Relaxed structures from a DFT study of a Si vacancy near the interface of Si4O5N2 on Si(001)

They can include metastable forms and reference structures, such as a clean host or a free molecule. Learned potentials proposed many of the starting structures, and made any amorphous part.

A periodic cell (H12N44O108Si307, charge +2), relaxed in HSE06:
471
Lattice="11.5491 11.5491 0 -11.5491 11.5491 0 -0.5436 -0.5228 28.8671" pbc="T T T"
O -0.638 7.277 0.163
O -0.637 18.825 0.162
O 0.387 11.349 0.337
O -11.162 11.351 0.337
O -8.251 11.319 0.355
O 3.299 11.315 0.355
Si -1.254 11.412 0.517
Si 10.295 11.421 0.517
Si -2.252 3.832 0.571
O 5.149 6.029 0.617
Si -6.611 11.242 0.634
Si 4.939 11.248 0.632
Si -2.253 15.376 0.565
O 5.137 17.574 0.624
Si 2.192 3.564 0.659
Si -6.981 7.536 0.679
Si 4.572 7.537 0.676
Si 2.192 15.108 0.658
Si -6.373 14.834 0.822
Si 5.175 14.835 0.828
Si -2.08 7.441 0.994
Si 2.272 7.581 1.035
Si -2.08 18.992 0.99
Si 2.268 19.134 1.034
Si 1.841 11.345 1.141
Si -9.708 11.353 1.142
Si -1.988 13.333 1.822
Si 9.56 13.338 1.828
O -6.009 8.064 1.876
O 5.545 8.069 1.872
Si 1.793 5.522 2.041
Si -2 9.568 1.969
Si 9.553 9.572 1.963
Si -6.091 16.779 2.048
Si 1.794 17.071 2.035
Si -6.069 13.008 2.135
Si 5.471 13.013 2.148
Si 5.461 16.779 2.056
Si -2.173 5.513 2.228
Si -9.709 13.381 2.243
Si 1.84 13.378 2.242
Si -2.174 17.061 2.219
Si -6.03 9.653 2.315
Si 5.53 9.661 2.3
Si 1.813 9.416 2.395
Si 1.811 20.967 2.394
Si -3.967 13.256 3.258
Si 7.575 13.271 3.266
Si -0.195 1.862 3.419
Si -4.161 5.598 3.424
Si -0.152 5.556 3.435
Si -3.938 9.643 3.397
Si 7.621 9.655 3.388
Si -0.195 13.399 3.414
Si -4.158 17.145 3.416
Si -0.154 17.104 3.421
Si 3.645 5.559 3.52
Si -0.216 9.447 3.523
Si 3.633 17.105 3.527
Si -0.217 21.008 3.519
Si -7.849 13.269 3.635
Si 3.686 9.567 3.75
Si 3.685 13.276 3.651
Si -7.882 9.553 3.769
Si -4.055 7.603 4.71
Si 7.477 7.605 4.693
Si -4.072 15.191 4.724
Si 7.492 15.195 4.741
Si -0.198 7.493 4.819
Si -0.188 11.443 4.785
Si 11.361 11.45 4.785
Si -3.971 11.478 4.819
Si 7.578 11.483 4.818
Si -0.173 15.251 4.85
Si -0.197 19.041 4.8
Si -0.175 3.703 4.867
Si 3.693 7.513 4.88
Si -7.853 15.231 4.921
Si 3.688 15.247 4.943
Si 3.687 19.039 4.906
Si -7.909 11.447 5.059
Si 3.64 11.446 5.061
Si -2.146 7.528 6.142
Si -2.136 19.11 6.124
Si -2.139 3.698 6.169
Si 1.743 3.682 6.242
Si 1.732 7.532 6.192
Si -5.914 7.553 6.197
Si 5.641 7.562 6.187
Si -5.891 11.422 6.221
Si -2.074 11.432 6.187
Si 5.658 11.425 6.221
Si 9.474 11.453 6.186
Si -5.904 15.21 6.22
Si -2.131 15.213 6.15
Si 5.638 15.218 6.228
Si 1.689 19.084 6.22
Si -9.884 11.446 6.25
Si 1.664 11.423 6.251
Si 1.707 15.225 6.267
Si -2.306 17.173 7.419
Si -2.132 5.627 7.542
Si -2.105 9.476 7.511
Si 1.71 9.472 7.538
Si 9.426 9.493 7.506
Si -5.886 17.174 7.531
Si 1.728 21.04 7.532
Si 1.723 1.781 7.618
Si -5.901 5.624 7.552
Si 1.753 5.627 7.578
Si -5.926 9.483 7.555
Si 5.614 9.485 7.553
Si -5.928 13.308 7.595
Si -2.111 13.325 7.571
Si 1.739 13.311 7.613
Si 5.631 13.31 7.596
Si 9.452 13.341 7.575
Si 1.77 17.172 7.589
Si -0.191 5.631 8.932
Si 3.711 5.633 8.924
Si -7.89 9.503 8.872
Si -4.006 9.488 8.911
Si -0.191 9.491 8.898
Si 3.649 9.496 8.87
Si 7.532 9.502 8.91
Si -7.87 13.302 8.922
Si -4.021 13.295 8.944
Si -0.183 13.331 8.921
Si 3.689 13.294 8.922
Si 7.538 13.309 8.946
Si 3.695 17.183 8.95
Si -0.189 21.035 8.858
Si -0.186 1.771 8.956
Si -4.017 5.63 8.961
Si -4.012 17.18 8.998
Si -4.017 3.681 10.277
Si -0.169 3.691 10.296
Si -7.864 7.609 10.255
Si -4.009 7.585 10.282
Si -0.17 7.593 10.272
Si 3.664 7.6 10.253
Si 7.524 7.604 10.283
Si -11.721 11.381 10.327
Si -7.883 11.385 10.286
Si -4.025 11.383 10.324
Si -0.172 11.392 10.321
Si 3.666 11.377 10.286
Si 7.523 11.395 10.324
Si -7.859 15.225 10.26
Si -4.036 15.212 10.275
Si 3.713 15.215 10.26
Si -0.142 15.153 10.356
Si -0.145 19.263 10.354
Si -2.103 3.647 11.616
Si 1.776 3.663 11.633
Si -2.079 7.613 11.627
Si 1.75 7.563 11.65
Si -5.949 7.666 11.616
Si 5.579 7.667 11.615
Si -5.953 15.234 11.633
Si -2.116 15.229 11.601
Si 1.816 15.235 11.637
Si 5.617 15.235 11.634
Si -2.095 19.136 11.622
Si -9.778 11.379 11.684
Si -5.98 11.39 11.666
Si -2.091 11.401 11.678
Si 1.769 11.383 11.681
Si 5.568 11.391 11.666
Si 9.456 11.394 11.681
Si 1.79 19.093 11.66
Si -2.058 5.619 12.835
Si -6.003 5.698 12.841
Si 5.541 5.698 12.841
Si -2.056 17.168 12.856
Si 1.761 5.592 12.958
Si -5.98 13.31 13.016
Si -2.086 13.315 13.045
Si 5.572 13.311 13.017
Si 1.766 17.141 12.985
Si -2.099 1.766 13.054
Si 1.751 1.761 13.056
Si -9.747 9.475 13.084
Si -5.926 9.528 13.114
Si -2.096 9.499 13.076
Si 1.805 9.464 13.077
Si 5.619 9.529 13.114
Si 9.461 9.503 13.075
Si 1.745 13.301 13.056
Si -4.024 5.781 14.029
Si -4.034 17.332 14.033
Si -0.206 5.444 14.244
Si 3.699 5.677 14.301
Si -0.204 16.99 14.258
Si 3.713 17.227 14.31
Si -0.178 1.712 14.436
Si -0.148 9.425 14.396
Si -4.061 13.288 14.37
Si -0.176 13.27 14.438
Si 7.488 13.278 14.378
Si -7.872 13.365 14.432
Si 3.681 13.374 14.431
Si -0.147 20.967 14.4
Si -7.827 9.456 14.527
Si 3.714 9.463 14.525
Si -3.987 9.633 14.515
Si 7.557 9.624 14.513
Si -4.213 3.868 15.273
Si -4.216 15.42 15.276
Si -0.119 7.366 15.525
Si -0.118 18.914 15.534
Si -4.009 7.547 15.577
Si 7.536 7.545 15.581
Si 3.608 3.814 15.736
Si 3.612 15.364 15.742
Si -0.263 3.621 15.827
Si -11.732 11.319 15.803
Si -0.182 11.32 15.803
Si -7.82 11.454 15.81
Si 3.728 11.456 15.808
Si -0.262 15.169 15.838
Si -7.802 7.472 15.872
Si 3.742 7.471 15.865
Si -3.925 11.547 16.05
Si 7.622 11.542 16.053
Si -2.481 3.865 16.743
Si -2.485 15.414 16.746
Si -2.059 7.08 16.77
Si -5.928 15.998 16.785
Si 5.629 15.997 16.785
Si -2.063 18.628 16.774
Si -5.753 6.799 16.942
Si 5.788 6.799 16.942
Si 1.694 6.879 16.921
Si 1.698 18.428 16.926
Si -9.803 11.739 17.019
Si 1.746 11.745 17.018
H -9.827 13.238 16.995
H 1.726 13.245 16.998
Si 1.703 4.375 17.059
Si 1.707 15.925 17.064
Si -5.976 11.519 17.309
Si 5.572 11.518 17.308
N -2.253 5.429 17.41
N -2.254 16.977 17.413
Si -1.869 11.517 17.473
Si 9.68 11.512 17.473
O -3.254 2.754 17.752
O -3.257 14.303 17.751
O 1.39 7.841 18.22
O -6.192 10.123 18.197
O 5.351 10.121 18.195
O 1.39 19.39 18.223
O -5.508 15.5 18.323
O 6.043 15.499 18.324
N -1.789 7.639 18.401
O -2.082 10.232 18.435
O 9.466 10.23 18.438
N -5.909 12.902 18.417
N 5.643 12.9 18.417
N -1.789 19.186 18.403
O -1.304 1.113 18.527
O 1.983 3.71 18.538
O -5.246 6.979 18.491
O 6.303 6.978 18.49
O -1.304 12.666 18.528
O 1.984 15.261 18.541
Si -4.652 14.147 18.593
Si 6.9 14.146 18.593
Si -1.851 6.016 18.948
Si -1.85 17.564 18.951
Si -2.164 8.944 19.41
Si -9.703 11.503 19.359
Si 1.846 11.505 19.358
Si -2.164 20.492 19.414
O -0.42 5.46 19.46
Si -7.12 9.95 19.545
Si 4.426 9.949 19.545
O -0.419 17.008 19.461
O -8.128 8.675 19.553
O 3.42 8.675 19.554
N -7.988 11.454 19.6
N 3.56 11.455 19.6
Si 1.815 8.377 19.679
Si 1.817 19.927 19.682
Si -7.013 12.878 19.788
Si 4.538 12.878 19.788
N 1.046 1.492 19.938
Si -4.406 7.072 19.881
N 1.046 13.042 19.939
Si -4.407 18.62 19.881
Si -0.678 1.318 20.033
Si 1.921 3.046 20.023
N -3.747 8.675 20.009
N 7.801 8.673 20.011
N -10.354 9.994 20.043
N 1.194 9.995 20.04
Si -0.678 12.869 20.035
Si 1.923 14.594 20.026
N -3.062 5.936 20.125
O -4.144 13.859 20.089
O 7.407 13.858 20.089
N -3.063 17.484 20.126
N -8.07 14.075 20.567
N 3.48 14.075 20.567
O 1.359 7.11 20.669
O -1.167 9.031 20.737
O 1.36 18.658 20.671
O -1.167 20.579 20.74
Si 0.444 5.714 20.815
O -6.135 9.715 20.8
O 5.414 9.715 20.798
O -3.992 11.249 20.821
O 7.557 11.248 20.82
Si 0.445 17.263 20.817
O -1.4 2.485 20.899
H -5.411 6.848 20.922
H 6.135 6.846 20.921
O -0.931 11.538 20.9
O 10.619 11.536 20.899
O -1.401 14.036 20.901
O 1.322 4.304 20.957
O 1.322 15.853 20.959
Si -4.535 9.746 21.072
Si 7.013 9.746 21.071
Si -0.092 10.191 21.171
Si -4.504 12.738 21.228
Si 7.047 12.738 21.228
Si -0.092 21.739 21.173
N -6.183 12.718 21.33
N 5.368 12.718 21.33
Si -2.534 5.654 21.732
Si -2.535 17.204 21.734
N -0.799 5.888 22.029
N -0.799 17.437 22.029
H -8.644 12.066 22.079
H 2.908 12.066 22.079
Si -7.669 13.16 22.069
Si 3.881 13.16 22.069
O -2.906 4.159 22.211
O -2.908 15.709 22.213
Si -2.294 2.671 22.264
Si -2.296 14.221 22.265
O -3.564 13.218 22.448
O 7.987 13.216 22.448
O -3.467 6.69 22.558
O -4.246 9.261 22.601
O 7.303 9.263 22.6
O -3.467 18.24 22.558
O -11.004 10.361 22.664
O 0.548 10.362 22.662
Si -4.335 7.812 23.319
Si 7.214 7.814 23.319
O -5.921 7.429 23.375
O 5.628 7.431 23.374
O -1.388 2.438 23.571
O -7.591 13.584 23.642
O 3.956 13.587 23.641
O -1.391 13.986 23.572
H 1.253 4.741 23.73
Si -0.597 6.17 23.722
H 1.246 16.283 23.733
Si -0.596 17.72 23.722
O -0.758 7.749 24.089
O -0.756 19.298 24.089
Si -10.543 10.885 24.157
Si 1.006 10.885 24.155
N 0.846 5.46 24.312
H -4.479 15.926 24.348
N 0.847 17.009 24.312
H -4.48 4.376 24.35
O -1.915 5.543 24.449
O -8.325 8.085 24.352
O 3.224 8.087 24.352
O -9.043 11.491 24.363
O 2.506 11.492 24.363
O -1.916 17.093 24.448
O 0.041 0.54 24.615
O 0.04 12.089 24.612
Si -6.845 7.51 24.7
Si 4.703 7.512 24.699
Si -1.067 1.658 24.944
N -3.731 7.749 24.922
Si -7.968 12.587 24.912
Si 3.581 12.588 24.91
Si -1.068 13.205 24.944
N -3.732 19.3 24.922
N 0.879 9.483 25.127
N 0.879 21.032 25.129
N -4.442 4.952 25.178
N -4.442 16.502 25.175
Si -3.172 6.092 25.313
Si -3.173 17.642 25.312
O -6.943 6.028 25.387
O 4.606 6.03 25.384
Si -0.642 8.755 25.359
O -6.648 11.806 25.433
O 4.904 11.81 25.428
Si -0.641 20.304 25.36
O -1.767 9.904 25.469
O 9.783 9.904 25.47
Si -9.358 8.493 25.553
Si 2.191 8.494 25.553
O -2.339 12.461 25.617
O 9.21 12.462 25.615
N -6.18 8.616 25.839
N 5.369 8.619 25.838
O -0.543 2.764 25.987
Si 1.338 5.543 25.963
Si -4.499 8.831 26.043
Si 7.05 8.833 26.042
N -4.284 10.552 26.044
N 7.266 10.554 26.044
O -0.541 14.312 25.985
Si 1.339 17.091 25.963
O -8.509 13.506 26.128
O 3.041 13.506 26.128
Si -5.813 5.147 26.177
O 1.801 7.068 26.22
Si -5.814 16.696 26.173
O 1.801 18.616 26.22
Si -2.654 11.013 26.264
Si 8.895 11.015 26.263
O 2.467 4.467 26.394
O 2.467 16.014 26.395
O -0.655 7.91 26.733
O -8.6 9.356 26.677
O 2.948 9.36 26.675
Si -5.632 11.461 26.664
Si 5.918 11.466 26.661
O -0.655 19.458 26.733
N -6.455 15.227 26.803
N 5.094 15.228 26.808
N -2.679 6.165 26.937
N -2.68 17.714 26.936
N -0.006 5.245 27.007
Si -8.15 14.84 27.009
Si 3.4 14.84 27.01
N -0.005 16.793 27.007
Si -7.104 9.093 27.19
Si 4.445 9.098 27.188
Si -0.408 3.607 27.349
O -5.087 12.842 27.314
O 6.463 12.846 27.314
Si -0.407 15.155 27.346
O -5.252 6.025 27.434
Si -1.091 6.507 27.424
O -5.252 17.575 27.43
Si -1.091 18.055 27.422
O -4.101 8.378 27.557
O 7.449 8.38 27.556
Si -3.92 6.796 27.941
N -6.462 10.533 27.898
N 5.085 10.54 27.894
O -2.332 11.016 27.859
O 9.218 11.02 27.859
Si -5.486 14.298 27.931
Si 6.064 14.3 27.937
Si -3.921 18.346 27.938
O 0.697 2.839 28.23
O 0.696 14.386 28.23
O -1.684 3.583 28.309
O -7.172 7.899 28.261
O 4.377 7.905 28.26
O -1.683 15.131 28.307
O -4.138 3.425 28.517
H 1.207 7.292 28.547
O -4.137 14.972 28.512
H 1.203 18.843 28.546
N -8.371 14.542 28.728
N 3.178 14.54 28.73

A periodic cell (H12N44O108Si307, charge +1, net moment 1 μB), relaxed in HSE06:
471
Lattice="11.5491 11.5491 0 -11.5491 11.5491 0 -0.5436 -0.5228 28.8671" pbc="T T T"
O -0.644 7.28 0.165
O -0.64 18.828 0.162
O 3.285 11.323 0.345
O -11.164 11.35 0.34
O 0.378 11.353 0.338
O -8.257 11.317 0.355
Si -1.263 11.417 0.525
Si 10.293 11.417 0.524
Si -2.256 3.831 0.576
O 5.14 6.029 0.615
Si -6.618 11.24 0.645
Si 4.925 11.252 0.632
Si -2.256 15.377 0.572
O 5.133 17.571 0.631
Si 2.188 3.564 0.663
Si -6.983 7.534 0.687
Si 4.566 7.539 0.675
Si 2.188 15.11 0.664
Si -6.378 14.836 0.828
Si 5.17 14.838 0.835
Si -2.085 7.442 1
Si 2.267 7.583 1.04
Si -2.082 18.992 0.997
Si 2.267 19.133 1.045
Si -9.711 11.352 1.147
Si 1.832 11.35 1.142
Si -1.994 13.335 1.831
Si 9.555 13.336 1.832
O -6.005 8.063 1.877
O 5.547 8.077 1.859
Si 1.789 5.523 2.044
Si -2.009 9.57 1.975
Si 9.549 9.572 1.969
Si -6.093 16.782 2.05
Si 1.787 17.071 2.045
Si -6.072 13.007 2.136
Si 5.454 16.781 2.068
Si -2.178 5.513 2.232
Si 5.462 13.014 2.152
Si -9.712 13.382 2.247
Si 1.833 13.379 2.247
Si -2.176 17.061 2.225
Si -6.04 9.648 2.33
Si 5.519 9.669 2.293
Si 1.806 9.42 2.396
Si 1.807 20.969 2.401
Si -3.975 13.266 3.264
Si 7.568 13.274 3.27
Si -0.198 1.861 3.423
Si -4.164 5.601 3.431
Si -0.156 5.556 3.438
Si -3.945 9.646 3.408
Si 7.605 9.662 3.379
Si -0.199 13.404 3.421
Si -4.165 17.15 3.416
Si -0.158 17.103 3.434
Si 3.642 5.557 3.522
Si -0.223 9.45 3.527
Si 3.626 17.103 3.539
Si -0.218 21.003 3.526
Si -7.852 13.268 3.639
Si 3.681 9.566 3.748
Si 3.677 13.28 3.659
Si -7.893 9.538 3.786
Si -4.064 7.604 4.72
Si 7.471 7.621 4.678
Si -4.061 15.196 4.731
Si 7.486 15.198 4.746
Si -0.204 7.494 4.822
Si -0.19 11.445 4.789
Si 11.36 11.448 4.788
Si -3.968 11.486 4.826
Si 7.575 11.484 4.818
Si -0.212 19.042 4.816
Si -0.178 3.703 4.87
Si 3.69 7.512 4.882
Si -7.851 15.23 4.926
Si -0.185 15.249 4.864
Si 3.659 19.026 4.937
Si 3.675 15.247 4.958
Si -7.908 11.444 5.062
Si 3.638 11.444 5.062
Si -2.151 7.533 6.147
Si -2.174 19.095 6.104
Si -2.143 3.701 6.171
Si 1.742 3.679 6.242
Si -5.925 7.549 6.205
Si 1.728 7.529 6.192
Si 5.638 7.559 6.182
Si -5.891 11.426 6.227
Si 5.657 11.425 6.224
Si -2.072 11.45 6.198
Si 9.471 11.451 6.187
Si -5.902 15.22 6.22
Si 5.632 15.219 6.233
Si -2.142 15.253 6.161
Si -9.885 11.437 6.253
Si 1.664 11.419 6.253
Si 1.695 15.221 6.283
Si 1.66 19.039 6.263
Si -2.14 5.629 7.546
Si -2.102 9.485 7.513
Si 1.709 9.468 7.539
Si 9.418 9.48 7.489
Si -5.883 17.179 7.543
Si -2.162 17.207 7.468
Si 1.727 21.026 7.532
Si 1.728 1.776 7.618
Si 1.747 5.624 7.58
Si -5.926 9.483 7.558
Si 5.614 9.482 7.55
Si -5.918 13.316 7.596
Si 1.73 13.302 7.619
Si 5.628 13.31 7.6
Si 9.452 13.341 7.574
Si -2.089 13.354 7.574
Si 5.629 17.17 7.565
Si 1.672 17.127 7.684
Si -0.197 21.04 8.846
Si -0.196 5.632 8.93
Si 3.71 5.634 8.913
Si -7.891 9.5 8.875
Si -4.004 9.494 8.913
Si -0.189 9.5 8.903
Si 3.651 9.495 8.87
Si 7.534 9.499 8.907
Si -7.863 13.304 8.92
Si -4.005 13.311 8.94
Si 3.686 13.297 8.925
Si 7.54 13.31 8.947
Si -3.983 17.184 8.943
Si -0.183 1.772 8.954
Si -4.025 5.631 8.961
Si -0.172 13.37 8.951
Si 3.67 17.166 8.955
Si 3.667 7.597 10.249
Si -0.056 15.329 10.225
Si -4.009 3.681 10.279
Si -0.159 3.692 10.294
Si -7.862 7.601 10.253
Si -4.006 7.587 10.282
Si -0.167 7.596 10.269
Si 7.527 7.588 10.263
Si -11.719 11.381 10.328
Si -7.876 11.386 10.283
Si -4.014 11.395 10.319
Si -0.165 11.413 10.309
Si 3.668 11.378 10.285
Si 7.525 11.393 10.32
Si -7.843 15.229 10.255
Si -3.995 15.239 10.26
Si 3.718 15.21 10.279
Si -0.144 19.327 10.402
Si -2.034 15.244 11.535
Si -2.093 3.648 11.615
Si 1.791 3.662 11.628
Si -2.075 7.616 11.626
Si 1.754 7.563 11.647
Si -5.947 7.664 11.614
Si 5.588 7.663 11.604
Si -5.922 15.239 11.615
Si 1.808 15.204 11.638
Si 5.629 15.23 11.637
Si -2.109 19.136 11.63
Si -9.772 11.378 11.681
Si -5.97 11.394 11.66
Si -2.079 11.409 11.675
Si 1.771 11.383 11.682
Si 5.572 11.39 11.664
Si 9.457 11.395 11.68
Si 1.803 19.088 11.672
Si -2.051 5.621 12.834
Si -5.995 5.695 12.842
Si 5.551 5.695 12.832
Si -2.046 17.153 12.838
Si 1.768 5.591 12.954
Si -5.964 13.317 13.005
Si -2.063 13.347 13.01
Si 5.58 13.307 13.02
Si 1.776 17.12 12.977
Si -2.092 1.766 13.053
Si -9.739 9.476 13.087
Si -5.919 9.53 13.109
Si -2.089 9.506 13.07
Si 1.809 9.464 13.073
Si 5.624 9.524 13.107
Si 9.464 9.506 13.076
Si -9.789 13.31 13.052
Si 1.763 13.3 13.062
Si -4.017 5.78 14.029
Si -4.021 17.326 14.021
Si -0.198 5.443 14.241
Si -0.197 16.99 14.25
Si 3.709 5.674 14.294
Si -4.035 13.295 14.347
Si 3.718 17.225 14.308
Si -0.169 1.712 14.433
Si -0.142 9.424 14.393
Si -0.169 13.267 14.428
Si 7.496 13.275 14.379
Si -7.857 13.366 14.423
Si 3.69 13.364 14.435
Si -0.142 20.966 14.4
Si -7.818 9.457 14.526
Si 3.72 9.46 14.52
Si -3.98 9.634 14.511
Si 7.559 9.622 14.512
Si -4.208 3.866 15.273
Si -4.207 15.418 15.269
Si -0.113 7.365 15.523
Si -0.112 18.91 15.53
Si -4.003 7.548 15.574
Si -4.005 19.088 15.572
Si 3.615 3.812 15.731
Si 3.619 15.36 15.74
Si -0.257 3.62 15.824
Si -11.726 11.319 15.801
Si -0.178 11.321 15.797
Si 3.739 11.45 15.81
Si -7.811 11.456 15.804
Si -0.256 15.166 15.829
Si -7.795 7.47 15.869
Si 3.75 7.468 15.859
Si -3.915 11.555 16.038
Si 7.627 11.539 16.053
Si -2.476 3.863 16.741
Si -2.476 15.413 16.74
Si -2.053 7.078 16.767
Si -5.92 15.995 16.777
Si 5.633 15.996 16.783
Si -2.056 18.625 16.77
Si -5.747 6.798 16.937
Si 5.796 6.795 16.934
Si 1.702 6.876 16.915
Si 1.705 18.425 16.921
Si -9.795 11.739 17.014
Si 1.751 11.744 17.012
H -9.819 13.239 16.995
H 1.734 13.244 16.996
Si 1.709 4.372 17.054
Si 1.711 15.923 17.057
Si -5.967 11.521 17.3
Si 5.578 11.513 17.309
N -2.249 5.428 17.41
N -2.249 16.976 17.411
Si -1.865 11.515 17.465
Si 9.684 11.51 17.47
O -3.249 14.303 17.749
O -3.248 2.753 17.753
O 1.399 7.835 18.219
O -6.184 10.126 18.193
O 5.362 10.118 18.203
O 1.394 19.385 18.221
O -5.501 15.5 18.319
O 6.048 15.498 18.324
N -1.784 7.637 18.4
O -2.08 10.233 18.433
O 9.473 10.229 18.439
N -5.903 12.902 18.414
N 5.647 12.898 18.418
N -1.786 19.185 18.401
O -1.302 1.111 18.526
O 1.987 3.71 18.536
O -5.242 6.978 18.489
O 6.309 6.977 18.484
O -1.303 12.663 18.526
O 1.986 15.262 18.54
Si -4.646 14.147 18.587
Si 6.904 14.145 18.59
Si -1.848 6.016 18.947
Si -1.847 17.563 18.948
Si -2.161 8.944 19.407
Si -9.699 11.502 19.353
Si 1.849 11.503 19.351
Si -2.161 20.49 19.411
O -0.419 5.458 19.462
O -8.124 8.677 19.549
Si 4.431 9.948 19.548
Si -7.115 9.951 19.539
O -0.417 17.009 19.463
O 3.424 8.674 19.559
N -7.984 11.454 19.597
N 3.563 11.453 19.601
Si 1.818 8.374 19.678
Si 1.821 19.924 19.679
Si -7.009 12.878 19.783
Si 4.541 12.876 19.785
N 1.049 1.491 19.935
Si -4.403 7.072 19.878
N 1.048 13.041 19.935
Si -4.404 18.619 19.876
Si -0.675 1.316 20.03
Si 1.924 3.045 20.019
N -3.744 8.675 20.008
N 7.804 8.673 20.01
N -10.35 9.992 20.041
N 1.196 9.993 20.037
Si -0.676 12.867 20.03
Si 1.924 14.594 20.022
N -3.06 5.937 20.124
O -4.139 13.858 20.085
O 7.41 13.857 20.088
N -3.06 17.484 20.124
N -8.067 14.073 20.565
N 3.482 14.074 20.565
O 1.36 7.109 20.67
O -1.165 9.031 20.735
O 1.365 18.657 20.671
O -1.164 20.577 20.738
Si 0.445 5.713 20.816
O -6.132 9.715 20.796
O 5.415 9.713 20.804
O -3.988 11.247 20.821
O 7.559 11.247 20.82
Si 0.448 17.263 20.817
O -1.396 2.482 20.9
H -5.409 6.849 20.919
H 6.137 6.845 20.915
O -0.927 11.537 20.898
O 10.623 11.535 20.898
O -1.397 14.033 20.9
O 1.324 4.303 20.956
O 1.324 15.852 20.959
Si -4.533 9.745 21.069
Si 7.016 9.744 21.071
Si -0.089 10.19 21.168
Si -4.5 12.738 21.223
Si 7.048 12.737 21.225
Si -0.088 21.737 21.171
N -6.179 12.718 21.326
N 5.369 12.718 21.33
Si -2.535 5.654 21.732
Si -2.534 17.204 21.732
N -0.799 5.887 22.03
N -0.798 17.438 22.03
H -8.639 12.061 22.077
H 2.909 12.064 22.078
Si -7.666 13.157 22.067
Si 3.881 13.159 22.067
O -2.905 4.157 22.209
O -2.904 15.708 22.211
Si -2.293 2.669 22.263
Si -2.294 14.219 22.263
O -3.563 13.218 22.445
O 7.988 13.215 22.446
O -3.47 6.687 22.559
O -4.247 9.258 22.598
O 7.306 9.261 22.6
O -3.468 18.238 22.558
O -11.001 10.36 22.663
O 0.549 10.362 22.659
Si -4.337 7.811 23.319
Si 7.213 7.812 23.319
O -5.924 7.43 23.377
O 5.626 7.432 23.374
O -1.391 2.437 23.573
O -7.588 13.58 23.64
O 3.954 13.587 23.639
O -1.392 13.985 23.573
H 1.243 4.738 23.733
Si -0.601 6.17 23.724
H 1.24 16.282 23.734
Si -0.599 17.721 23.723
O -0.763 7.749 24.09
O -0.758 19.3 24.089
Si -10.545 10.885 24.157
Si 1.003 10.885 24.154
N 0.842 5.461 24.314
N 0.845 17.011 24.313
H -4.484 4.377 24.353
O -1.92 5.543 24.45
O -8.327 8.085 24.354
O 3.222 8.084 24.35
O -9.045 11.493 24.363
O 2.503 11.494 24.363
H -4.481 15.925 24.351
O -1.918 17.095 24.448
O 0.038 0.539 24.614
O 0.036 12.087 24.613
Si -6.847 7.51 24.703
Si 4.702 7.512 24.699
Si -1.069 1.657 24.947
N -3.735 7.75 24.923
Si -7.969 12.587 24.913
Si 3.579 12.59 24.911
Si -1.071 13.204 24.946
N -3.734 19.3 24.923
N 0.875 9.482 25.125
N 0.878 21.033 25.129
N -4.446 4.953 25.18
N -4.444 16.502 25.177
Si -3.176 6.092 25.316
Si -3.175 17.643 25.314
O -6.946 6.027 25.388
O 4.605 6.03 25.384
Si -0.646 8.755 25.361
O -6.653 11.803 25.439
O 4.902 11.812 25.428
Si -0.644 20.305 25.362
O -1.77 9.904 25.473
O 9.78 9.904 25.473
Si -9.36 8.493 25.556
Si 2.188 8.494 25.55
O -2.342 12.459 25.618
O 9.208 12.46 25.617
N -6.184 8.615 25.844
N 5.366 8.621 25.837
O -0.546 2.764 25.989
Si 1.334 5.543 25.966
Si -4.503 8.83 26.046
Si 7.046 8.834 26.044
N -4.289 10.552 26.048
N 7.262 10.555 26.047
O -0.544 14.312 25.987
Si 1.335 17.091 25.965
O -8.512 13.51 26.125
O 3.038 13.508 26.128
Si -5.817 5.146 26.181
O 1.797 7.069 26.219
Si -5.816 16.696 26.177
O 1.797 18.616 26.22
Si -2.66 11.012 26.269
Si 8.892 11.013 26.269
O 2.465 4.468 26.394
O 2.464 16.014 26.395
O -0.657 7.909 26.733
O -8.603 9.356 26.68
O 2.945 9.364 26.669
Si -5.638 11.459 26.672
Si 5.913 11.466 26.665
O -0.656 19.457 26.733
N -6.458 15.228 26.806
N 5.09 15.228 26.812
N -2.683 6.165 26.939
N -2.682 17.716 26.937
N -0.01 5.245 27.009
Si -8.153 14.841 27.012
Si 3.395 14.84 27.015
N -0.01 16.793 27.007
Si -7.107 9.089 27.197
Si 4.439 9.098 27.188
O -5.094 12.842 27.318
O 6.456 12.846 27.318
Si -0.412 3.607 27.353
O -5.256 6.025 27.436
Si -1.095 6.507 27.427
Si -0.411 15.154 27.351
O -5.253 17.576 27.431
Si -1.094 18.055 27.425
O -4.103 8.377 27.559
O 7.445 8.379 27.557
Si -3.923 6.795 27.946
N -6.466 10.528 27.906
N 5.077 10.54 27.894
O -2.339 11.017 27.864
O 9.216 11.018 27.863
Si -5.49 14.299 27.939
Si 6.059 14.3 27.944
Si -3.922 18.346 27.943
O 0.694 2.838 28.231
O 4.364 7.897 28.248
O 0.696 14.388 28.231
O -1.688 3.584 28.311
O -7.18 7.891 28.261
O -1.687 15.13 28.308
O -4.14 3.424 28.518
H 1.205 7.29 28.55
O -4.139 14.971 28.513
H 1.21 18.84 28.553
N -8.376 14.542 28.729
N 3.174 14.542 28.733
